Relaxed surfaces of ZrMgCu2O4 (P2/m)

Miller indices refer to the conventional cell with roughly a = 5.6 Å, b = 3.2 Å, c = 6.0 Å, beta = 108.0°. A slab's termination, or an adsorbate's site, needn't be the most stable one. Unless it was free, the lattice is the bulk crystal's, which may come from another functional.

A (11-1) slab with CO added as an adsorbate (1 C, 6 Cu, 3 Mg, 13 O and 3 Zr atoms), relaxed in r2SCAN with the first 8 atoms held:
26
Lattice="6.3517 0 0 3.1477 5.9986 0 0 0 21.4346" pbc="T T F"
O 6.414 3.822 6.334
O 3.169 3.887 6.371
Cu 3.176 2.136 6.902
Zr 4.833 4.859 6.899
Cu 6.41 2.12 6.956
Mg 7.93 4.989 6.957
O 3.152 0.346 7.268
O 6.403 0.341 7.376
O 4.759 4.721 8.938
O 7.916 4.765 8.977
Zr 6.341 0.038 9.456
Cu 1.577 3.006 9.451
Cu 4.749 2.993 9.487
Mg 6.326 5.996 9.474
O 1.599 1.253 9.945
O 4.731 1.268 10.044
O 3.138 5.632 11.543
O 6.32 5.635 11.622
Mg 1.586 1.01 11.951
Cu 3.119 3.866 12.011
Cu 6.326 3.858 12.023
Zr 4.689 1.058 12.118
O 6.344 2.107 12.549
O 3.115 2.154 12.614
C 7.929 5.681 14.253
O 7.954 5.091 15.212

A (11-1) slab with CO added as an adsorbate (1 C, 6 Cu, 3 Mg, 13 O and 3 Zr atoms), relaxed in r2SCAN with the first 8 atoms held:
26
Lattice="6.3517 0 0 3.1477 5.9986 0 0 0 21.4346" pbc="T T F"
O 6.414 3.822 6.334
O 3.169 3.887 6.371
Cu 3.176 2.136 6.902
Zr 4.833 4.859 6.899
Cu 6.41 2.12 6.956
Mg 7.93 4.989 6.957
O 3.152 0.346 7.268
O 6.403 0.341 7.376
O 4.797 4.701 8.938
O 7.887 4.741 8.976
Cu 4.884 2.921 9.252
Cu 7.851 2.959 9.35
Mg 3.182 0.043 9.405
Zr 3.155 5.912 9.519
O 1.583 1.226 9.907
O 4.754 1.26 9.955
O 3.097 5.678 11.555
O 6.343 5.773 11.763
Mg 1.605 1.148 11.919
Zr 4.678 1.246 11.997
Cu 6.38 3.989 12.13
O 3.164 2.438 12.35
O 6.363 2.211 12.548
Cu 2.604 4.228 12.817
C 8.26 4.543 14.427
O 7.76 4.649 15.447

A (11-1) slab with H2O added as an adsorbate (6 Cu, 2 H, 3 Mg, 13 O and 3 Zr atoms), relaxed in r2SCAN with the first 8 atoms held:
27
Lattice="6.3517 0 0 3.1477 5.9986 0 0 0 21.4346" pbc="T T F"
O 6.414 3.822 6.334
O 3.169 3.887 6.371
Cu 3.176 2.136 6.902
Zr 4.833 4.859 6.899
Cu 6.41 2.12 6.956
Mg 7.93 4.989 6.957
O 3.152 0.346 7.268
O 6.403 0.341 7.376
O 4.778 4.717 8.938
O 7.898 4.785 8.978
Mg 3.201 0.099 9.355
Zr 6.332 0.05 9.48
Cu 7.905 3.028 9.458
Cu 4.783 3 9.583
O 1.634 1.259 9.908
O 4.741 1.245 10.114
O 3.2 5.664 11.529
Cu 6.272 3.709 11.73
O 6.204 5.579 11.75
Mg 1.668 1.098 11.906
Cu 3.253 3.877 11.888
Zr 4.878 1.09 12.308
O 3.229 2.18 12.485
O 6.503 2.134 12.59
H 6.49 5.478 12.709
O 7.627 5.884 13.894
H 8.087 5.114 14.237

A (11-1) slab with H2O added as an adsorbate (6 Cu, 2 H, 3 Mg, 13 O and 3 Zr atoms), relaxed in r2SCAN with the first 8 atoms held:
27
Lattice="6.3517 0 0 3.1477 5.9986 0 0 0 21.4346" pbc="T T F"
O 6.414 3.822 6.334
O 3.169 3.887 6.371
Cu 3.176 2.136 6.902
Zr 4.833 4.859 6.899
Cu 6.41 2.12 6.956
Mg 7.93 4.989 6.957
O 3.152 0.346 7.268
O 6.403 0.341 7.376
O 4.759 4.715 8.938
O 7.917 4.77 8.975
Cu 1.586 3.008 9.431
Mg 3.18 0 9.477
Zr 6.341 0.043 9.454
Cu 4.74 2.996 9.526
O 1.602 1.258 9.925
O 4.737 1.261 10.069
O 3.165 5.626 11.54
O 6.308 5.628 11.618
Mg 1.597 1.02 11.924
Cu 3.202 3.842 11.943
Cu 6.265 3.839 11.976
Zr 4.699 1.04 12.148
O 6.348 2.104 12.54
O 3.125 2.152 12.597
H 7.231 5 13.84
H 8.731 5.171 14.076
O 7.902 5.675 14.06

A (11-1) slab (6 Cu, 3 Mg, 12 O and 3 Zr atoms), relaxed in r2SCAN with the first 8 atoms held:
24
Lattice="6.3517 0 0 3.1477 5.9986 0 0 0 21.4346" pbc="T T F"
O 6.414 3.822 6.334
O 3.169 3.887 6.371
Cu 3.176 2.136 6.902
Zr 4.833 4.859 6.899
Cu 6.41 2.12 6.956
Mg 7.93 4.989 6.957
O 3.152 0.346 7.268
O 6.403 0.341 7.376
O 4.772 4.727 8.938
O 7.908 4.758 8.978
Mg 3.175 0.001 9.467
Cu 4.747 2.999 9.465
Cu 7.925 2.999 9.467
Zr 3.147 5.998 9.468
O 1.589 1.241 9.958
O 4.726 1.273 9.996
O 3.093 5.66 11.56
O 6.346 5.654 11.667
Mg 1.566 1.01 11.979
Zr 4.664 1.143 12.035
Cu 3.085 3.88 11.98
Cu 6.321 3.864 12.034
O 6.327 2.114 12.564
O 3.082 2.178 12.601
